Relaxed surfaces of Sr6P3N (R-3)

Miller indices refer to the conventional cell with roughly a = 12.5 Å, c = 14.0 Å. A slab's termination, or an adsorbate's site, needn't be the most stable one. Unless it was free, the lattice is the bulk crystal's, which may come from another functional.

A (0001) slab (12 N, 36 P and 72 Sr atoms), relaxed in r2SCAN+rVV10 with the first 42 atoms held:
120
Lattice="12.5592 0 0 0 21.7532 0 0 0 29.1143" pbc="T T F"
N 6.28 3.626 12.271
N 0 14.502 12.271
Sr 11.702 2.156 13.196
Sr 4.841 9.056 13.196
Sr 8.575 10.541 13.196
Sr 5.423 13.032 13.196
Sr 11.121 19.933 13.196
Sr 2.296 21.417 13.196
Sr 7.062 1.602 13.72
Sr 4.136 3.959 13.72
Sr 7.641 5.315 13.72
Sr 0.783 12.478 13.72
Sr 10.415 14.836 13.72
Sr 1.361 16.192 13.72
P 1.102 4.306 14.242
P 9.458 7.769 14.242
P 2 9.678 14.242
P 7.382 15.182 14.242
P 3.178 18.646 14.242
P 8.279 20.555 14.242
N 0 0 14.557
N 6.28 10.877 14.557
P 4.28 1.199 14.872
P 9.381 3.107 14.872
P 5.178 6.571 14.872
P 10.56 12.075 14.872
P 3.102 13.984 14.872
P 11.457 17.447 14.872
Sr 11.198 5.561 15.395
Sr 2.144 6.917 15.395
Sr 11.776 9.275 15.395
Sr 4.918 16.438 15.395
Sr 8.423 17.794 15.395
Sr 5.497 20.151 15.395
Sr 10.264 0.336 15.918
Sr 1.439 1.82 15.918
Sr 7.137 8.721 15.918
Sr 3.984 11.212 15.918
Sr 7.718 12.697 15.918
Sr 0.857 19.597 15.918
N 0 7.251 16.843
N 6.28 18.128 16.843
N 12.557 0.001 8.146
Sr 11.049 5.412 8.719
Sr 2.34 6.826 8.699
Sr 11.767 9.454 8.742
Sr 4.744 16.318 8.724
Sr 8.611 17.745 8.731
Sr 5.445 20.378 8.709
Sr 10.396 0.331 8.967
Sr 1.367 1.705 8.978
Sr 0.785 19.724 8.998
Sr 7.195 8.589 9.149
Sr 3.831 11.228 9.179
Sr 7.8 12.792 9.171
P 7.366 0.603 9.686
P 3.113 4.229 9.739
P 8.381 6.075 9.804
P 9.388 15.085 9.81
P 2.095 16.944 9.766
N 6.269 18.084 9.833
N 0.011 7.285 9.893
P 1.058 11.433 9.908
P 4.383 8.515 10.205
P 9.292 10.395 10.216
P 5.186 13.699 10.21
P 11.418 2.988 10.32
P 10.525 19.275 10.331
P 3.143 21.256 10.32
Sr 4.907 1.961 10.741
Sr 8.406 3.222 10.77
Sr 5.53 5.581 10.789
Sr 11.198 12.871 10.834
Sr 2.098 14.185 10.815
Sr 11.821 16.56 10.781
Sr 0.817 4.989 11.378
Sr 10.307 7.605 11.412
Sr 1.509 8.945 11.421
Sr 7.074 16.013 11.401
Sr 3.945 18.564 11.376
Sr 7.774 19.992 11.371
Sr 4.785 1.761 17.744
Sr 8.614 3.189 17.738
Sr 5.485 5.74 17.713
Sr 11.05 12.808 17.694
Sr 2.252 14.148 17.703
Sr 11.742 16.764 17.736
Sr 0.739 5.193 18.333
Sr 10.461 7.568 18.299
Sr 1.361 8.882 18.28
Sr 7.029 16.172 18.325
Sr 4.154 18.532 18.344
Sr 7.652 19.793 18.373
P 9.417 0.498 18.795
P 2.034 2.478 18.784
P 1.141 18.765 18.795
P 7.373 8.054 18.904
P 3.267 11.358 18.898
P 8.176 13.238 18.909
P 11.501 10.32 19.207
N 12.549 14.468 19.221
N 6.29 3.669 19.281
P 10.464 4.809 19.348
P 3.171 6.668 19.304
P 4.178 15.678 19.31
P 9.446 17.524 19.375
P 5.193 21.15 19.428
Sr 4.759 8.961 19.943
Sr 8.728 10.525 19.935
Sr 5.364 13.164 19.965
Sr 11.774 2.029 20.117
Sr 11.193 20.048 20.137
Sr 2.163 21.422 20.147
Sr 7.114 1.376 20.406
Sr 3.948 4.008 20.384
Sr 7.815 5.435 20.391
Sr 0.793 12.299 20.372
Sr 10.219 14.927 20.415
Sr 1.51 16.341 20.396
N 0.002 -0.001 20.968

A (0001) slab (6 N, 18 P and 36 Sr atoms), relaxed in r2SCAN+rVV10 with the first 20 atoms held:
60
Lattice="12.5592 0 0 6.2796 10.8766 0 0 0 28.1898" pbc="T T F"
Sr 13.416 5.095 12.271
Sr 10.264 7.587 12.271
Sr 13.998 9.071 12.271
Sr 4.918 1.936 12.795
Sr 8.423 3.292 12.795
Sr 5.497 5.649 12.795
P 11.457 2.945 13.317
P 16.839 8.45 13.317
P 9.381 10.358 13.317
N 12.559 7.251 13.633
P 7.382 0.68 13.948
P 3.178 4.144 13.948
P 8.279 6.052 13.948
Sr 10.415 0.334 14.47
Sr 1.361 1.69 14.47
Sr 7.062 8.853 14.47
Sr 11.121 5.431 14.994
Sr 14.855 6.915 14.994
Sr 11.702 9.407 14.994
N 0 0 15.918
Sr 10.265 0.419 7.779
Sr 1.51 1.777 7.779
Sr 7.064 8.68 7.779
Sr 11.029 5.301 8.201
Sr 15.013 6.901 8.201
Sr 11.635 9.551 8.201
P 4.154 1.182 8.941
P 9.458 3.007 8.941
P 5.226 6.688 8.941
N 0 0 9.015
P 13.657 4.423 9.237
P 9.561 7.714 9.237
P 14.459 9.616 9.237
Sr 7.03 1.613 9.922
Sr 4.161 3.982 9.922
Sr 7.648 5.282 9.922
Sr 11.817 2.186 10.504
Sr 17.316 9.141 10.504
Sr 8.544 10.426 10.504
N 6.28 3.626 11.3
Sr 7.104 1.442 16.829
Sr 3.976 4.003 16.829
Sr 7.758 5.431 16.829
Sr 11.812 2.001 17.461
Sr 17.48 9.229 17.461
Sr 8.386 10.523 17.461
P 10.538 4.77 17.835
P 15.719 6.741 17.835
P 11.421 10.242 17.835
N 6.28 3.626 18.36
P 9.38 0.563 18.453
P 2.077 2.472 18.453
P 7.382 7.842 18.453
Sr 13.359 5.203 19.151
Sr 10.385 7.582 19.151
Sr 13.933 8.968 19.151
Sr 4.753 1.795 19.472
Sr 8.628 3.219 19.472
Sr 5.458 5.863 19.472
N 12.559 7.251 19.968

A (21-34) slab (8 N, 24 P and 48 Sr atoms), relaxed in r2SCAN+rVV10 with the first 40 atoms held:
80
Lattice="8.5718 0 0 1.2578 27.6681 0 0 0 24.2202" pbc="T T F"
Sr 5.459 14.021 10.333
Sr 0.478 0.059 10.433
P 5.488 4.528 10.38
Sr 7.453 17.205 10.419
Sr 2.586 3.478 10.548
P 8.418 9.119 10.465
Sr 2.843 9.386 10.69
Sr 7.915 23.148 10.662
N 3.028 0.837 10.794
P 2.811 12.475 10.778
N 7.943 14.671 10.794
P 4.503 16.866 10.81
Sr 7.971 6.193 10.926
Sr 4.471 19.955 10.897
Sr 4.728 25.863 11.039
P 7.468 20.222 11.122
Sr 5.578 1.614 11.154
Sr 8.433 12.136 11.168
P 1.826 24.813 11.208
Sr 1.855 15.32 11.254
Sr 4.83 5.888 12.966
P 6.117 24.063 13.013
P 7.789 0.986 13.098
Sr 6.824 9.072 13.052
Sr 1.107 19.594 13.066
Sr 3.215 23.013 13.181
Sr 2.214 1.253 13.323
Sr 7.286 15.015 13.295
P 2.182 4.342 13.411
N 7.314 6.537 13.427
P 3.874 8.733 13.443
N 3.657 20.371 13.427
Sr 3.842 11.822 13.53
Sr 8.6 25.728 13.559
Sr 4.099 17.73 13.672
Sr 7.804 4.003 13.802
P 6.839 12.089 13.755
P 1.197 16.68 13.841
Sr 6.207 21.149 13.787
Sr 1.226 7.187 13.887
Sr 6.035 22.341 7.63
Sr 7.961 25.365 7.808
Sr 1.229 8.244 7.883
Sr 3.506 11.559 7.974
P 6.34 12.287 8.054
Sr 3.53 17.725 8.063
P 5.045 25.122 8.143
Sr 7.401 3.51 8.2
P 9.323 17.158 8.177
P 3.547 20.698 8.227
N 8.403 22.926 8.245
Sr 3.825 0.39 8.299
N 3.606 8.892 8.42
Sr 8.486 14.388 8.356
Sr 9.129 20.311 8.45
P 6.811 0.704 8.507
P 1.23 5.33 8.493
Sr 4.025 6.362 8.48
Sr 2.419 23.441 8.532
Sr 6.12 9.519 8.659
Sr 0.565 11.689 15.562
Sr 2.66 14.845 15.741
P 5.455 15.878 15.727
P 8.446 20.504 15.713
Sr 5.524 25.435 15.688
Sr 6.128 0.897 15.77
N 3.079 12.316 15.8
Sr 6.771 6.82 15.864
Sr 2.86 20.818 15.921
P 3.138 0.51 15.993
P 5.934 4.05 16.043
Sr 7.856 17.698 16.02
N 8.112 25.95 15.976
P 2.898 23.754 16.077
Sr 3.155 3.483 16.157
P 8.917 8.921 16.166
Sr 3.179 9.649 16.247
Sr 5.456 12.964 16.337
Sr 8.554 23.511 16.413
Sr 1.908 26.535 16.591

A (21-31) slab (6 N, 18 P and 36 Sr atoms), relaxed in r2SCAN+rVV10 with the first 23 atoms held:
60
Lattice="8.5718 0 0 -1.8867 18.5002 0 0 0 27.1302" pbc="T T F"
Sr 0.028 0.863 11.555
Sr 2.841 16.841 11.638
Sr 5.459 2.922 11.683
Sr 5.578 9.073 12.159
Sr 2.214 11.265 12.332
Sr 6.195 13.645 12.441
P -0.782 11.064 12.617
P 3.245 14.064 12.745
P -0.061 17.1 12.669
N 3.028 8.781 12.965
P 2.811 3.498 13.184
P 6.117 0.462 13.26
P 6.839 6.498 13.312
Sr -0.139 3.917 13.489
Sr 3.842 6.296 13.598
Sr 0.478 8.488 13.77
Sr 0.597 14.64 14.247
Sr 3.215 0.721 14.292
Sr 6.028 16.699 14.375
N 6.685 14.237 14.934
Sr 7.342 11.775 15.492
Sr 3.47 9.253 15.576
Sr 4.201 13.834 15.62
Sr 4.034 5.869 7.912
Sr 4.559 10.923 8.071
Sr 4.891 16.561 8.295
Sr 3.489 0.287 8.414
Sr 7.597 2.734 8.591
P 0.463 0.046 8.683
P 4.646 3.08 8.797
P 1.302 6.088 8.857
P 5.479 8.362 9.24
P 6.074 13.722 9.153
N 2.525 16.529 9.218
P 2.077 11.212 9.359
Sr -0.777 11.141 9.602
Sr 3.084 13.96 9.687
Sr -0.156 15.974 9.708
Sr 1.914 3.676 10.33
Sr 7.347 5.935 10.318
Sr 2.506 8.363 10.275
N 7.971 3.299 11.025
Sr 6.172 1.51 16.142
Sr 6.986 6.338 16.189
Sr 2.856 3.651 16.28
N 3.495 1.051 16.735
P 0.592 9.483 16.698
P -0.197 3.631 16.895
P 4.072 6.383 16.907
P 4.904 11.368 17.217
P 1.455 14.47 17.15
P 5.556 17.432 17.278
Sr -1.494 14.833 17.358
Sr 2.558 17.268 17.506
Sr 1.12 0.91 17.629
Sr 2.098 11.765 18.067
Sr 1.231 6.859 18.195
Sr 6.572 9.028 18.398
N 7.472 6.862 18.634
Sr 6.304 4.986 18.978

A (31-42) slab (8 N, 24 P and 48 Sr atoms), relaxed in r2SCAN+rVV10:
80
Lattice="8.5718 0 0 -2.5156 26.3835 0 0 0 25.5824" pbc="T T F"
Sr 5.086 15.797 8.092
Sr 1.758 17.874 8.301
Sr 1.813 2.774 8.371
Sr 6.992 4.467 8.445
P 4.067 4.727 8.417
P 2.36 9.984 8.356
Sr -0.513 10.675 8.504
Sr 1.908 23.282 8.545
P -1.22 17.786 8.629
P 6.414 13.147 8.67
N 7.96 2.197 8.911
Sr 3.465 12.717 8.863
N 2.714 15.593 8.919
Sr 5.681 20.257 8.853
Sr 5.94 26.015 8.937
Sr 2.307 7.141 8.964
P 2.729 20.594 9.164
Sr 0.078 15.017 9.286
Sr 5.39 1.697 9.45
P -0.903 23.55 9.49
P 3.421 25.243 10.284
Sr 5.409 7.706 10.556
Sr -0.073 20.806 10.722
P 2.754 1.806 10.98
Sr 5.298 22.813 11.221
P -0.855 9.506 11.334
Sr 2.229 9.887 11.282
N 6.005 20.388 11.337
Sr -0.099 2.411 11.365
P 6.973 5.055 11.353
Sr 2.899 15.43 11.384
Sr 3.823 4.698 11.486
N 3.026 7.31 11.463
Sr 0.555 25.305 11.54
Sr 6.302 12.273 11.623
Sr 6.736 17.842 11.552
Sr 3.521 19.777 11.939
P 3.343 12.535 12.071
Sr 0.496 6.941 12.306
P -0.125 15.421 12.288
P 4.295 17.298 13.294
Sr 3.673 25.778 13.277
P 0.827 20.184 13.511
Sr 0.648 12.942 13.644
Sr 3.614 7.414 14.043
Sr 6.005 14.878 14.031
Sr 6.439 20.446 13.959
Sr 2.862 1.638 14.096
N 1.144 25.41 14.119
P 8.284 1.281 14.229
Sr 6.784 3.925 14.217
N 6.736 12.332 14.245
Sr 1.271 17.289 14.198
P 5.025 23.214 14.249
Sr 1.94 22.833 14.301
Sr 7.443 9.906 14.361
P 3.931 4.53 14.603
Sr 4.243 11.913 14.86
Sr -1.24 25.014 15.027
P 0.748 7.476 15.299
Sr 1.295 4.639 16.133
P 5.073 9.169 16.092
Sr 4.091 17.702 16.296
P 1.44 12.126 16.418
Sr 6.801 6.705 16.646
Sr 1.863 25.579 16.618
N 7.297 4.139 16.671
Sr 7.061 12.463 16.73
N 1.456 17.126 16.664
Sr 0.704 20.002 16.719
P 6.328 19.573 16.912
Sr 2.261 9.437 17.037
P 5.39 14.934 16.953
Sr 8.265 1.869 17.137
Sr 4.682 22.044 17.078
P 2.618 1.609 17.166
Sr 4.872 3.562 17.212
P 1.81 22.735 17.226
Sr 2.412 14.846 17.282
Sr -0.917 16.923 17.49

A (11-23) slab (6 N, 18 P and 36 Sr atoms), relaxed in r2SCAN+rVV10 with the first 22 atoms held:
60
Lattice="8.5718 0 0 0.6289 19.7116 0 0 0 26.1567" pbc="T T F"
Sr 3.215 12.882 11.054
Sr 1.107 9.478 11.396
N 3.657 10.296 11.65
Sr 6.207 11.115 11.903
Sr 7.286 4.97 12.234
Sr 4.099 7.711 12.246
P 1.197 6.693 12.553
Sr 7.453 18.76 12.787
Sr 3.842 1.837 12.894
P 6.839 2.132 13.081
Sr 5.459 15.592 13.128
P 4.503 18.475 13.22
N 7.943 16.298 13.498
P 2.811 14.12 13.775
P 8.418 10.752 13.914
Sr 1.855 17.003 13.867
Sr 2.843 11.047 14.101
Sr 8.433 13.836 14.208
P 5.488 6.191 14.442
Sr 2.586 5.173 14.749
Sr 7.971 7.914 14.761
Sr 0.478 1.769 15.092
Sr 1.652 17.319 7.826
Sr 8.014 12.612 8.695
N 3.804 17.859 8.727
Sr 4.561 15.616 8.824
P 1.782 14.443 8.85
Sr 5.535 19.442 8.897
Sr 7.33 6.854 9.105
Sr 5.39 3.887 9.327
Sr 4.443 9.589 9.251
P 4.384 6.626 9.44
P 7.436 9.841 9.41
N 7.784 4.441 9.843
P 8.393 18.648 9.852
P 2.99 2.079 10.014
Sr 1.818 4.989 10.099
Sr 8.426 2.023 10.34
P 6.131 13.86 10.654
Sr 2.831 18.867 10.686
Sr 8.467 15.72 10.992
N 3.041 2.653 15.339
Sr 5.661 3.455 15.633
Sr 3.615 0.191 15.846
Sr 7.512 16.949 16.11
P 6.318 14.28 16.418
P 1.586 18.539 16.468
Sr 6.796 10.979 16.59
Sr 3.654 13.368 16.554
P 3.832 10.512 16.788
Sr 4.99 7.807 16.963
N 7.562 8.435 17.136
P 7.998 3.113 17.514
P 2.406 6.27 17.576
Sr 1.363 9.054 17.67
Sr 3.961 16.873 17.658
Sr 2.384 3.319 17.756
Sr 8.087 6.074 17.985
P 5.889 18.825 17.952
Sr 7.756 0.337 18.431
